Relaxed structures: MnRh6SiAs3

One point defect at a time was put into MnRh6SiAs3: Rh vacancy (4-fold site); As-on-Rh antisite (4-fold site). The perfect cell has 33 atoms. Its lattice was held, and the atoms relaxed.

MnRh6SiAs3 (P-6m2), spin-polarized, relaxed in r2SCAN:
{"group": "P-6m2", "cell": {"a": 7.207, "c": 3.601}, "sites": [["As", "3k", 0.3721, 0.186, 0.5], ["Mn", "1a", 0, 0, 0], ["Rh", "3j", 0.5333, 0.0667, 0], ["Rh", "3k", 0.1974, 0.3948, 0.5], ["Si", "1c", "1/3", "2/3", 0]]}

MnRh6SiAs3 (P-6m2), spin-polarized, relaxed in PBEsol:
{"group": "P-6m2", "cell": {"a": 7.161, "c": 3.581}, "sites": [["As", "3k", 0.3728, 0.1864, 0.5], ["Mn", "1a", 0, 0, 0], ["Rh", "3j", 0.5336, 0.0671, 0], ["Rh", "3k", 0.1968, 0.3935, 0.5], ["Si", "1c", "1/3", "2/3", 0]]}

A neutral Rh vacancy (4-fold site) in MnRh6SiAs3 (P-6m2), 33-atom cell, spin-polarized, relaxed in r2SCAN:
32
Lattice="7.2075 0 3.6005 -3.6037 6.2419 3.6005 -3.6037 -6.2419 3.6005" pbc="T T T"
Rh -2.163 2.968 3.545
Rh -1.429 -3.348 3.58
Si -3.612 -2.065 3.636
Mn 0.003 -0.002 3.601
Rh 3.624 0.427 3.597
Rh 2.185 2.912 3.621
Rh -3.652 0.389 3.656
As -1.57 -5.08 5.4
As 1.582 -5.074 5.401
Rh -3.575 -3.761 5.395
Rh 3.584 -3.764 5.43
As 0.011 -2.342 5.401
Rh -2.134 -1.266 5.407
Rh 2.128 -1.213 5.399
Rh 5.067 -1.216 5.421
As -5.275 1.053 5.391
As -2.021 1.131 5.389
As 2.033 1.186 5.411
As 5.217 1.185 5.412
Rh -0.017 2.462 5.38
As -3.615 3.888 5.39
As 3.658 4.042 5.41
Rh -1.489 5.006 5.403
Rh 1.448 5.02 5.372
Rh -3.676 0.369 7.145
Si -3.621 -2.081 7.166
Mn -7.144 -0.04 7.188
Mn 0.066 -0.035 7.214
Rh -2.162 2.89 7.205
Rh 2.154 2.917 7.201
Si 0.011 4.155 7.201
Rh 1.447 -3.243 7.257

A neutral Rh vacancy (4-fold site) in MnRh6SiAs3 (P-6m2), 33-atom cell, spin-polarized, relaxed in PBEsol:
32
Lattice="7.1613 0 3.5812 -3.5806 6.2018 3.5812 -3.5806 -6.2018 3.5812" pbc="T T T"
Rh -2.156 2.953 3.526
Rh -1.425 -3.334 3.561
Si -3.595 -2.051 3.623
Mn -0.002 0.001 3.581
Rh -3.635 0.391 3.637
Rh 3.601 0.427 3.579
Rh 2.175 2.902 3.601
Rh -0.018 2.439 5.344
Rh 1.444 4.993 5.342
As -1.556 -5.042 5.378
As 1.567 -5.039 5.372
Rh -3.556 -3.75 5.372
Rh 3.559 -3.747 5.401
As 0.008 -2.333 5.366
Rh -2.112 -1.247 5.372
Rh 2.107 -1.2 5.366
Rh 5.04 -1.204 5.399
As -5.263 1.011 5.362
As -2.017 1.135 5.358
As 2.028 1.189 5.379
As 5.17 1.18 5.386
As -3.597 3.851 5.365
As 3.654 4.052 5.382
Rh -1.487 4.977 5.378
Si -3.602 -2.063 7.12
Mn -7.067 -0.064 7.138
Rh -3.657 0.37 7.105
Rh 1.432 -3.22 7.219
Mn 0.103 -0.05 7.187
Rh -2.15 2.869 7.164
Rh 2.141 2.898 7.162
Si 0.013 4.127 7.162

A neutral As-on-Rh antisite (4-fold site) in MnRh6SiAs3 (P-6m2), 33-atom cell, spin-polarized, relaxed in r2SCAN:
33
Lattice="7.2075 0 3.6005 -3.6037 6.2419 3.6005 -3.6037 -6.2419 3.6005" pbc="T T T"
Rh -1.414 -3.29 3.603
Mn 0.009 -0.005 3.601
Rh 3.621 0.43 3.608
Rh -2.125 2.943 3.599
Rh 2.143 2.869 3.598
Si 0.079 4.092 3.715
As -1.596 -5.097 5.386
As 1.558 -5.061 5.401
Rh -3.586 -3.767 5.374
Rh 3.588 -3.798 5.377
As 0.012 -2.311 5.415
As -4.961 -1.297 5.401
Rh -2.134 -1.253 5.427
Rh 2.146 -1.245 5.354
Rh 5.123 -1.197 5.356
As -2.03 1.137 5.384
As 2.001 1.123 5.417
As 5.207 1.19 5.418
As -5.177 1.286 5.411
Rh -0.005 2.404 5.446
As 3.505 3.841 5.391
As -3.576 3.947 5.384
Rh -1.452 5.006 5.448
Rh 1.479 5.034 5.424
Si 3.703 -2.114 7.087
Mn 3.456 -6.117 7.23
Rh 1.463 -3.283 7.204
Mn -0.182 0.065 7.172
Rh -3.633 0.375 7.198
Rh 3.596 0.369 7.203
Rh -2.166 2.891 7.194
Rh 2.153 2.918 7.201
Si 0.007 4.157 7.201

A neutral As-on-Rh antisite (4-fold site) in MnRh6SiAs3 (P-6m2), 33-atom cell, spin-polarized, relaxed in PBEsol:
33
Lattice="7.1613 0 3.5812 -3.5806 6.2018 3.5812 -3.5806 -6.2018 3.5812" pbc="T T T"
Si -3.485 -2.104 3.487
Rh -1.392 -3.277 3.592
Mn 0.026 -0.015 3.581
Rh 3.608 0.422 3.593
Rh 2.142 2.844 3.57
Rh -2.114 2.924 3.579
Si 0.08 4.07 3.675
Rh 2.132 -1.238 5.328
Rh 5.096 -1.194 5.34
As -2.015 1.132 5.345
As -1.576 -5.068 5.355
As 1.552 -5.031 5.372
Rh -3.557 -3.756 5.352
Rh 3.574 -3.775 5.355
As 0.02 -2.303 5.388
As -4.982 -1.258 5.372
Rh -2.106 -1.244 5.392
As 1.994 1.117 5.384
As 5.173 1.179 5.399
As -5.133 1.279 5.383
Rh 0.002 2.386 5.403
As 3.488 3.806 5.361
As -3.551 3.916 5.359
Rh -1.443 4.974 5.415
Rh 1.476 4.994 5.388
Mn -0.244 0.113 7.14
Mn 3.361 -6.047 7.185
Rh 1.462 -3.275 7.17
Rh -3.594 0.372 7.154
Rh 3.572 0.368 7.164
Rh -2.142 2.866 7.151
Rh 2.144 2.897 7.162
Si 0.012 4.128 7.162
